Relaxed structures from a DFT study of these cases:
- interstitial F in Ta2N (P-31m)
- a neutral N vacancy in Ta2N (P-31m); the lowest of the inequivalent N sites
- F trapped at a vacancy of N in Ta2N (P-31m); the lowest of the inequivalent N sites
- a neutral Ta vacancy in Ta2N (P-31m)
- F trapped at a vacancy of Ta in Ta2N (P-31m)
- F migration by the interstitial mechanism in Ta2N (P-31m)

They can include metastable forms, forms that only their symmetry keeps from distorting, and reference structures, such as a clean host or a free molecule. Many lattices were held, and may come from another functional. Learned potentials proposed many of the starting structures, and made any amorphous part.

A supercell (1 F, 36 N and 72 Ta atoms), relaxed in r2SCAN:
109
Lattice="-5.2978 9.176 4.9367 5.2978 9.176 -4.9367 -10.5956 0 -4.9367" pbc="T T T"
Ta -6.188 7.648 -8.673
Ta -3.528 9.175 -8.677
Ta -6.188 10.703 -8.673
N -7.947 7.646 -7.403
N -2.659 7.657 -7.409
N -7.947 10.706 -7.403
N -2.659 10.694 -7.409
Ta -1.366 9.176 -6.412
Ta -7.084 6.11 -6.162
Ta -4.482 7.554 -6.152
Ta -4.482 10.797 -6.152
Ta -7.084 12.241 -6.162
Ta -7.084 9.176 -6.136
F -3.222 9.176 -5.577
N -7.953 4.587 -4.941
N -2.644 4.599 -4.938
N -10.592 9.176 -4.929
N -5.356 9.176 -4.898
N 0.078 9.176 -4.913
N -7.953 13.764 -4.941
N -2.644 13.752 -4.938
Ta -6.159 1.551 -3.75
Ta -8.823 3.06 -3.734
Ta -3.521 3.065 -3.716
Ta -11.476 4.584 -3.715
Ta -6.184 4.593 -3.723
Ta -0.877 4.593 -3.723
Ta -8.833 6.118 -3.726
Ta -3.52 6.109 -3.709
Ta 1.768 6.099 -3.709
Ta -11.47 7.647 -3.712
Ta -6.192 7.635 -3.7
Ta -0.893 7.663 -3.739
Ta -8.826 9.176 -3.717
Ta 1.787 9.175 -3.708
Ta -11.469 10.704 -3.712
Ta -6.192 10.716 -3.701
Ta -0.893 10.688 -3.739
Ta -8.833 12.233 -3.727
Ta -3.52 12.243 -3.709
Ta 1.768 12.252 -3.709
Ta -11.476 13.767 -3.715
Ta -6.184 13.759 -3.723
Ta -0.877 13.758 -3.723
Ta -8.823 15.291 -3.734
Ta -3.521 15.286 -3.716
Ta -6.159 16.8 -3.749
Ta -3.593 9.175 -3.536
N -10.612 3.07 -2.485
N -5.285 3.066 -2.472
N 0.004 3.063 -2.472
N -10.593 6.117 -2.469
N -5.304 6.114 -2.463
N -0.004 6.129 -2.476
N -7.953 7.64 -2.462
N -7.953 10.711 -2.462
N -10.593 12.235 -2.469
N -5.305 12.237 -2.463
N -0.004 12.222 -2.476
N -10.612 15.281 -2.484
N -5.285 15.285 -2.472
N -2.642 7.638 -2.426
N -2.642 10.713 -2.426
Ta -4.341 1.578 -1.191
Ta -7.07 3.036 -1.224
Ta -1.749 3.07 -1.212
Ta -9.713 4.602 -1.211
Ta -4.411 4.598 -1.217
Ta 0.88 4.595 -1.224
Ta -12.366 6.11 -1.226
Ta -7.069 6.108 -1.213
Ta -1.77 6.122 -1.216
Ta -9.709 7.642 -1.222
Ta -4.438 7.645 -1.197
Ta 0.873 7.653 -1.219
Ta -12.358 9.176 -1.226
Ta -7.075 9.176 -1.21
Ta -1.778 9.176 -1.18
Ta -9.709 10.709 -1.222
Ta -4.438 10.707 -1.197
Ta 0.873 10.698 -1.219
Ta -12.366 12.241 -1.226
Ta -7.069 12.243 -1.213
Ta -1.77 12.229 -1.216
Ta -9.712 13.749 -1.211
Ta -4.41 13.754 -1.217
Ta 0.88 13.757 -1.224
Ta -7.069 15.315 -1.224
Ta -1.748 15.281 -1.212
Ta -4.341 16.773 -1.191
N -2.645 4.589 0.003
N -10.587 9.176 -0.019
N -5.306 9.176 0.013
N -2.645 13.762 0.003
Ta -3.525 6.119 1.22
Ta -6.18 7.642 1.219
Ta -8.842 9.176 1.217
Ta -3.527 9.176 1.217
Ta -6.18 10.709 1.22
Ta -3.525 12.232 1.22
N -5.294 6.112 2.465
N -7.931 7.64 2.455
N -2.645 7.648 2.466
N -7.931 10.711 2.455
N -2.645 10.703 2.466
Ta -4.412 7.643 3.713
Ta -7.038 9.176 3.697
Ta -4.412 10.709 3.713
N -5.293 9.176 4.927

A supercell (1 F, 35 N and 72 Ta atoms), relaxed in r2SCAN:
108
Lattice="-5.2978 9.176 4.9367 5.2978 9.176 -4.9367 -10.5956 0 -4.9367" pbc="T T T"
Ta -6.081 7.452 -8.668
Ta -3.528 9.176 -8.671
Ta -6.079 10.899 -8.668
N -2.657 7.645 -7.408
N -7.905 7.666 -7.415
N -7.906 10.686 -7.414
Ta -1.778 9.176 -6.168
Ta -7.069 6.106 -6.149
Ta -4.398 7.641 -6.12
Ta -7.071 9.176 -6.121
Ta -4.398 10.711 -6.119
Ta -7.069 12.245 -6.149
N -7.94 4.591 -4.941
N -5.296 9.176 -4.923
N -0.058 9.175 -4.948
N -7.94 13.76 -4.941
F 3.505 9.177 -4.297
Ta -6.182 1.522 -3.72
Ta -8.781 3.101 -3.676
Ta -3.53 3.054 -3.722
Ta -11.477 4.628 -3.723
Ta -6.174 4.585 -3.717
Ta -0.886 4.582 -3.715
Ta -8.828 6.127 -3.722
Ta -3.541 6.111 -3.727
Ta 1.779 6.128 -3.719
Ta -6.181 7.645 -3.708
Ta -0.925 7.615 -3.734
Ta -11.483 7.654 -3.715
Ta -8.832 9.176 -3.725
Ta -3.543 9.176 -3.699
Ta -11.483 10.697 -3.715
Ta -6.181 10.706 -3.708
Ta -0.925 10.736 -3.734
Ta -8.829 12.225 -3.722
Ta -3.541 12.241 -3.726
Ta 1.779 12.223 -3.719
Ta -11.477 13.723 -3.723
Ta -6.174 13.766 -3.716
Ta -0.886 13.769 -3.715
Ta -8.782 15.25 -3.676
Ta -3.53 15.297 -3.722
Ta -6.182 16.829 -3.72
Ta 1.497 9.176 -3.558
N -7.955 1.53 -2.471
N -5.294 3.05 -2.466
N -10.598 6.128 -2.461
N -5.3 6.111 -2.468
N -0.005 6.112 -2.468
N -7.952 7.647 -2.469
N -2.655 7.641 -2.461
N -7.952 10.704 -2.469
N -2.655 10.711 -2.461
N -10.598 12.223 -2.461
N -5.3 12.24 -2.468
N -0.005 12.24 -2.468
N -5.294 15.302 -2.466
N -10.566 3.102 -2.426
N -10.566 15.249 -2.426
Ta -4.405 1.517 -1.2
Ta -7.058 3.072 -1.221
Ta -1.78 3.079 -1.248
Ta -9.709 4.6 -1.213
Ta -4.42 4.584 -1.216
Ta 0.884 4.576 -1.215
Ta -12.376 6.133 -1.209
Ta -7.065 6.121 -1.215
Ta -1.769 6.114 -1.22
Ta -9.721 7.647 -1.226
Ta -4.416 7.642 -1.229
Ta 0.873 7.641 -1.22
Ta -12.36 9.176 -1.236
Ta -7.068 9.176 -1.231
Ta -1.767 9.176 -1.212
Ta -9.721 10.704 -1.226
Ta -4.416 10.709 -1.229
Ta 0.873 10.71 -1.22
Ta -12.376 12.219 -1.209
Ta -7.065 12.23 -1.215
Ta -1.769 12.238 -1.22
Ta -9.709 13.752 -1.214
Ta -4.421 13.767 -1.216
Ta 0.884 13.775 -1.215
Ta -7.058 15.279 -1.222
Ta -1.78 15.272 -1.248
Ta -4.405 16.834 -1.2
N -7.944 4.591 0.001
N -2.652 4.585 0.001
N -10.609 9.176 -0.011
N -5.295 9.176 -0.025
N -0.004 9.176 -0.001
N -7.944 13.76 0.001
N -2.652 13.766 0.001
Ta -3.534 6.121 1.217
Ta -6.171 7.639 1.177
Ta -8.836 9.176 1.183
Ta -3.524 9.176 1.192
Ta -6.171 10.712 1.178
Ta -3.534 12.231 1.217
N -7.956 7.64 2.418
N -7.956 10.711 2.418
N -5.298 6.132 2.465
N -2.666 7.655 2.468
N -2.666 10.696 2.468
N -5.297 12.22 2.465
Ta -7.022 9.175 3.517
Ta -4.425 7.651 3.735
Ta -4.425 10.7 3.735

A supercell (1 F, 36 N and 71 Ta atoms), relaxed in r2SCAN:
108
Lattice="-5.2978 9.176 4.9367 5.2978 9.176 -4.9367 -10.5956 0 -4.9367" pbc="T T T"
N -5.29 9.161 -9.857
Ta -6.164 7.648 -8.691
Ta -3.541 9.162 -8.691
Ta -6.194 10.728 -8.638
N -5.306 6.114 -7.363
N -7.924 7.65 -7.422
N -2.642 7.653 -7.363
N -7.947 10.717 -7.396
N -2.664 10.687 -7.422
N -5.308 12.241 -7.396
Ta -7.063 6.114 -6.159
Ta -7.054 9.173 -6.16
Ta -1.763 9.174 -6.159
Ta -4.417 10.696 -6.16
Ta -4.407 7.632 -6.12
Ta -7.074 12.253 -6.142
F -9.157 15.86 -5.573
N -7.97 13.804 -4.956
N -7.95 4.587 -4.939
N -2.643 4.579 -4.923
N -5.301 9.182 -4.928
N 0.003 9.179 -4.939
Ta -11.429 7.642 -3.763
Ta -0.903 13.719 -3.763
Ta -6.174 1.534 -3.722
Ta -3.523 3.046 -3.711
Ta -8.836 3.051 -3.721
Ta -11.485 4.595 -3.723
Ta -6.184 4.592 -3.723
Ta -0.875 4.574 -3.711
Ta -8.829 6.115 -3.715
Ta -3.531 6.117 -3.721
Ta 1.759 6.113 -3.722
Ta -6.187 7.656 -3.713
Ta -0.885 7.651 -3.722
Ta -8.822 9.188 -3.724
Ta -3.537 9.186 -3.712
Ta 1.775 9.177 -3.721
Ta -11.478 10.715 -3.724
Ta -6.191 10.724 -3.728
Ta -0.882 10.704 -3.716
Ta -3.546 12.235 -3.724
Ta 1.763 12.245 -3.723
Ta -8.842 12.262 -3.726
Ta -11.491 13.783 -3.721
Ta -6.198 13.789 -3.726
Ta -3.541 15.298 -3.725
Ta -6.191 16.843 -3.721
Ta -8.824 15.283 -3.591
N -5.296 3.065 -2.466
N -10.592 6.114 -2.467
N -5.305 6.116 -2.474
N -0.006 6.119 -2.466
N -7.948 7.652 -2.467
N -2.644 7.652 -2.474
N -7.947 10.717 -2.475
N -2.653 10.709 -2.468
N -10.598 12.24 -2.47
N -5.308 12.241 -2.475
N 0.001 12.229 -2.468
N -5.301 15.298 -2.47
Ta -12.38 6.195 -1.263
Ta 0.826 13.818 -1.264
Ta -4.406 1.527 -1.215
Ta -1.76 3.049 -1.216
Ta -7.074 3.054 -1.238
Ta -9.731 4.584 -1.218
Ta -4.428 4.594 -1.205
Ta 0.881 4.579 -1.215
Ta -7.072 6.115 -1.218
Ta -1.764 6.132 -1.205
Ta -9.707 7.652 -1.213
Ta -4.42 7.656 -1.244
Ta 0.893 7.654 -1.237
Ta -12.349 9.172 -1.25
Ta -7.064 9.177 -1.214
Ta -1.76 9.182 -1.218
Ta -9.716 10.698 -1.224
Ta -4.416 10.706 -1.214
Ta 0.896 10.719 -1.218
Ta -12.36 12.227 -1.215
Ta -7.057 12.223 -1.213
Ta -1.774 12.233 -1.214
Ta -9.705 13.742 -1.196
Ta -4.407 13.764 -1.224
Ta -7.048 15.276 -1.196
Ta -1.768 15.281 -1.25
Ta -4.409 16.817 -1.215
N -7.965 4.579 -0.017
N -2.655 4.599 -0.008
N -10.591 9.182 0.007
N -5.29 9.162 -0.009
N 0.017 9.187 -0.016
N -2.656 13.763 0.007
Ta -3.542 6.135 1.246
Ta -6.166 7.586 1.195
Ta -3.486 9.133 1.195
Ta -8.82 9.172 1.227
Ta -6.158 10.666 1.239
Ta -3.532 12.224 1.227
N -5.349 6.072 2.404
N -2.584 7.669 2.404
N -7.933 7.652 2.467
N -7.935 10.69 2.479
N -2.659 10.696 2.467
N -5.29 12.217 2.479
Ta -7.025 9.15 3.743
Ta -4.412 10.659 3.742

A supercell (1 F, 36 N and 71 Ta atoms), relaxed in r2SCAN:
108
Lattice="-5.2978 9.176 4.9367 5.2978 9.176 -4.9367 -10.5956 0 -4.9367" pbc="T T T"
Ta -6.178 7.682 -8.721
Ta -3.565 9.19 -8.721
Ta -6.22 10.772 -8.643
Ta -7.049 6.118 -6.173
Ta -4.415 7.647 -6.172
Ta -7.06 9.176 -6.165
Ta -1.775 9.163 -6.173
Ta -4.417 10.701 -6.165
Ta -7.068 12.241 -6.158
N -7.953 13.773 -5.021
N -7.946 4.601 -4.947
N -2.648 4.585 -4.93
N -10.587 9.17 -4.942
N -5.298 9.174 -4.944
N -0.013 9.182 -4.947
N -2.649 13.753 -4.942
F -9.495 16.446 -4.825
Ta -6.177 1.532 -3.731
Ta -8.835 3.066 -3.727
Ta -3.536 3.052 -3.721
Ta -11.493 4.612 -3.719
Ta -6.189 4.596 -3.719
Ta -0.877 4.587 -3.721
Ta -8.825 6.12 -3.717
Ta -3.535 6.122 -3.73
Ta 1.761 6.115 -3.731
Ta -11.446 7.639 -3.728
Ta -6.183 7.65 -3.723
Ta -0.887 7.658 -3.719
Ta -8.822 9.168 -3.723
Ta -3.535 9.179 -3.723
Ta 1.761 9.184 -3.727
Ta -11.489 10.697 -3.717
Ta -6.177 10.698 -3.718
Ta -0.888 10.702 -3.717
Ta -8.839 12.185 -3.749
Ta -3.53 12.224 -3.723
Ta 1.751 12.259 -3.719
Ta -6.134 13.746 -3.749
Ta -0.894 13.732 -3.728
Ta -11.476 13.767 -3.729
Ta -3.521 15.298 -3.717
Ta -6.185 16.822 -3.728
Ta -8.671 15.018 -3.516
N -7.967 1.517 -2.498
N -2.651 1.537 -2.466
N -10.597 3.08 -2.464
N -5.298 3.07 -2.469
N -0.007 3.063 -2.466
N -10.58 6.118 -2.462
N -5.298 6.12 -2.475
N -0.011 6.122 -2.469
N -7.938 7.648 -2.465
N -2.652 7.647 -2.475
N 2.668 7.657 -2.498
N -7.937 10.696 -2.462
N -2.656 10.698 -2.465
N 2.63 10.717 -2.464
N -10.595 12.224 -2.47
N -5.296 12.221 -2.462
N -0.01 12.221 -2.462
N -10.587 15.313 -2.51
N -5.29 15.287 -2.47
N -7.969 16.825 -2.51
N -13.223 7.667 -2.438
N -0.029 15.285 -2.437
Ta -4.418 1.537 -1.217
Ta -7.077 3.047 -1.24
Ta -1.775 3.073 -1.215
Ta -9.697 4.585 -1.226
Ta -4.43 4.603 -1.193
Ta 0.877 4.594 -1.217
Ta -7.059 6.114 -1.214
Ta -1.773 6.137 -1.193
Ta -12.334 6.158 -1.242
Ta -9.687 7.65 -1.205
Ta -4.416 7.647 -1.228
Ta 0.899 7.652 -1.24
Ta -12.346 9.17 -1.236
Ta -7.056 9.17 -1.204
Ta -1.766 9.169 -1.214
Ta -9.71 10.694 -1.224
Ta -4.415 10.695 -1.204
Ta 0.876 10.689 -1.226
Ta -12.361 12.235 -1.214
Ta -7.066 12.237 -1.218
Ta -1.783 12.213 -1.205
Ta -9.708 13.747 -1.218
Ta -4.407 13.756 -1.224
Ta 0.833 13.759 -1.242
Ta -7.052 15.281 -1.218
Ta -1.77 15.276 -1.236
Ta -4.417 16.822 -1.214
N -0.071 0.121 0.046
N -2.669 4.621 0.017
N -10.585 9.178 0.011
N -5.288 9.158 0.008
N -2.657 13.755 0.011
Ta -6.155 7.587 1.226
Ta -3.494 9.123 1.226
Ta -8.821 9.173 1.231
Ta -6.164 10.675 1.237
Ta -3.534 12.225 1.231
Ta -3.545 6.139 1.328
N -7.934 7.654 2.48
N -2.663 10.697 2.48
Ta -7.049 9.181 3.734
Ta -4.428 10.694 3.734
